Relaxed surfaces of Gd6Si3B (Amm2)

Miller indices refer to the conventional cell with roughly a = 4.2 Å, b = 10.4 Å, c = 10.4 Å. A slab's termination, or an adsorbate's site, needn't be the most stable one. Unless it was free, the lattice is the bulk crystal's, which may come from another functional.

A (100) slab (3 B, 18 Gd and 9 Si atoms, net moment 139.4 μB), relaxed in r2SCAN with the first 10 atoms held:
30
Lattice="7.5339 0 0 0.1201 7.5329 0 0 0 25.6421" pbc="T T F"
Gd 1.406 1.155 11.795
Gd 5.212 2.359 11.795
Gd 2.516 5.098 11.795
Gd 6.477 6.145 11.795
Si 6.855 0.689 13.847
Si 3.017 2.853 13.847
Gd 0.148 3.741 13.847
Si 4.754 4.561 13.847
B 0.932 6.708 13.847
Gd 3.911 7.444 13.847
Gd 1.397 1.167 7.783
Gd 5.272 2.299 7.806
Gd 6.465 6.155 7.783
Gd 2.417 5.199 7.913
B 0.96 6.68 9.613
Si 6.841 0.704 9.739
Si 3.021 2.842 9.684
Si 4.764 4.557 9.684
Gd 0.138 3.719 9.822
Gd 3.933 7.454 9.822
Gd 2.483 5.132 15.816
Gd 1.412 1.289 15.869
Gd 6.343 6.141 15.869
Gd 5.27 2.301 16.009
B 1.006 6.632 17.526
Si 3.015 2.914 17.868
Si 4.692 4.564 17.868
Si 7.104 0.437 18.028
Gd 0.271 4.176 18.255
Gd 3.474 7.328 18.255
